Relaxed surfaces of Y3MnFe2C6 (Amm2)

Miller indices refer to the conventional cell with roughly a = 11.0 Å, b = 4.5 Å, c = 6.0 Å. A slab's termination, or an adsorbate's site, needn't be the most stable one. Unless it was free, the lattice is the bulk crystal's, which may come from another functional.

A (100) slab (6 C, 2 Fe, 1 Mn and 3 Y atoms, net moment 7.1 μB), relaxed in r2SCAN with the first 4 atoms held:
12
Lattice="3.7749 0 0 -1.0086 3.6377 0 0 0 24.3599" pbc="T T F"
C 1.914 0.529 11.281
C 2.768 1.652 11.281
Fe 0.87 2.209 11.262
Y 3.722 0.04 13.093
Mn 0.801 2.262 7.51
C 1.898 0.592 7.798
C 2.703 1.65 7.798
Y 3.739 0.028 9.438
C 1.953 0.494 14.948
C 2.812 1.624 14.948
Fe 0.902 2.184 14.985
Y -0.973 3.611 16.562

A (100) slab (12 C, 4 Fe, 2 Mn and 6 Y atoms, net moment 10.7 μB), relaxed in r2SCAN:
24
Lattice="4.57 0 0 0 6.0095 0 0 0 26.1856" pbc="T T F"
Y 0 0.014 7.948
Fe 2.285 0.666 9.455
C 0.694 1.794 9.511
C 3.876 1.794 9.511
Fe 0 3.648 9.502
C 1.589 4.83 9.451
C 2.981 4.83 9.451
Y 2.285 3.077 11.186
Y 0 0.063 11.343
Mn 2.285 0.641 13.135
C 0.706 1.777 13.125
C 3.864 1.777 13.125
Mn 0 3.646 13.051
C 1.579 4.782 13.06
C 2.991 4.782 13.06
Y 2.285 3.068 14.843
Y 0 0.072 14.999
Fe 2.285 0.643 16.684
C 0.696 1.825 16.735
C 3.874 1.825 16.735
Fe 0 3.671 16.731
C 1.591 4.799 16.675
C 2.979 4.799 16.675
Y 2.285 3.018 18.238

A (311) slab (30 C, 10 Fe, 5 Mn and 15 Y atoms, net moment 31.7 μB), relaxed in r2SCAN with the first 21 atoms held:
60
Lattice="3.7749 0 0 -0.7492 15.4139 0 0 0 26.7846" pbc="T T F"
C 2.869 1.67 11.419
C 0.103 6.805 11.416
C 1.092 11.935 11.428
Fe 2.905 0.271 12.788
Fe 0.139 5.433 12.812
Mn 1.147 10.559 12.8
Y 1.061 2.604 13.047
Y 2.069 7.733 13.04
Y 3.077 12.887 13.056
C 2.015 5.025 13.192
C 3.005 10.154 13.204
C 0.258 15.304 13.195
C 2.869 4.23 13.985
C 0.084 9.359 13.997
C 1.111 14.509 13.988
Fe 2.905 2.857 15.381
Mn 0.138 7.983 15.369
Fe 1.148 13.11 15.357
Y 0.053 0.028 15.616
Y 1.06 5.158 15.609
Y 2.069 10.312 15.625
Mn 0.114 0.407 7.642
Fe 1.144 5.555 7.884
Fe 2.147 10.627 7.885
Y 2.02 2.734 8.039
Y 3.052 7.79 7.995
Y 0.298 12.882 7.963
C 1.221 15.35 8.036
C 3.023 5.136 8.141
C 0.233 10.241 8.12
C 0.082 4.231 8.835
C 1.062 9.34 8.82
C 2.075 14.51 8.785
Fe 0.131 2.794 10.157
Fe 1.152 7.942 10.166
Mn 2.158 13.107 10.171
Y 1.066 0.046 10.485
Y 2.071 5.171 10.528
Y 3.087 10.299 10.518
C 2.02 2.442 10.601
C 3.029 7.578 10.604
C 0.243 12.72 10.618
C 0.99 2.441 15.767
C 1.995 7.559 15.806
C 3.016 12.722 15.761
C 1.84 1.648 16.537
C 2.848 6.784 16.618
C 0.086 11.945 16.553
Fe 1.911 0.194 17.82
Fe 0.163 10.52 17.849
Mn 2.911 5.354 17.975
Y -0.037 2.494 18.233
Y 1.007 7.775 18.208
Y 1.991 12.844 18.221
C 1.988 10.127 18.291
C 2.981 15.219 18.267
C 0.985 4.874 18.383
C 2.889 9.231 18.749
C 0.111 14.329 18.72
C 1.854 3.923 18.755

A (302) slab (30 C, 10 Fe, 5 Mn and 15 Y atoms, net moment 31.1 μB), relaxed in r2SCAN with the first 22 atoms held:
60
Lattice="4.57 0 0 -2.285 14.1334 0 0 0 25.4594" pbc="T T F"
Fe 0 0.918 10.845
Fe 2.285 5.655 10.867
Mn 0 10.352 10.857
C 1.58 4.461 12.279
C 2.99 4.461 12.279
C -0.705 9.159 12.298
C 0.705 9.159 12.298
C -1.58 13.886 12.281
C 1.58 13.886 12.281
Y 2.285 1.959 12.459
Y 0 6.66 12.453
Y 2.285 11.389 12.468
Fe 0 3.738 13.181
Mn 2.285 8.436 13.171
Fe 0 13.135 13.16
C 0.705 2.545 14.593
C 3.865 2.545 14.593
C 1.58 7.242 14.612
C 2.99 7.242 14.612
C -0.705 11.97 14.595
C 0.705 11.97 14.595
Y 2.285 4.744 14.767
C -0.656 12.982 7.74
C 0.656 12.982 7.74
C 0.657 3.539 7.825
C 3.913 3.539 7.825
C 1.629 8.243 7.792
C 2.941 8.243 7.792
Y 0 10.459 7.924
Y 0 1.07 7.999
Y 2.285 5.752 8.035
Fe 2.285 2.877 8.545
Mn 2.285 12.336 8.504
Fe 0 7.602 8.555
C 1.581 1.656 9.946
C 2.989 1.656 9.946
C -0.707 6.38 9.948
C 0.707 6.38 9.948
C -1.578 11.073 9.932
C 1.578 11.073 9.932
Y 2.285 8.567 10.215
Y 0 13.306 10.22
Y 0 3.894 10.265
Y 0 0.058 14.738
Y 0 9.486 14.758
Fe 2.285 1.845 15.459
Fe 2.285 11.315 15.497
Mn 0 6.565 15.559
C 1.603 0.624 16.905
C 2.967 0.624 16.905
C -1.603 10.064 16.945
C 1.603 10.064 16.945
Y 0 2.827 17.028
C -0.697 5.355 17.048
C 0.697 5.355 17.048
Y 2.285 7.513 17.016
Y 0 12.241 16.997
Fe 0 9.349 17.539
Fe 2.285 14.022 17.497
Mn 2.285 4.507 17.873
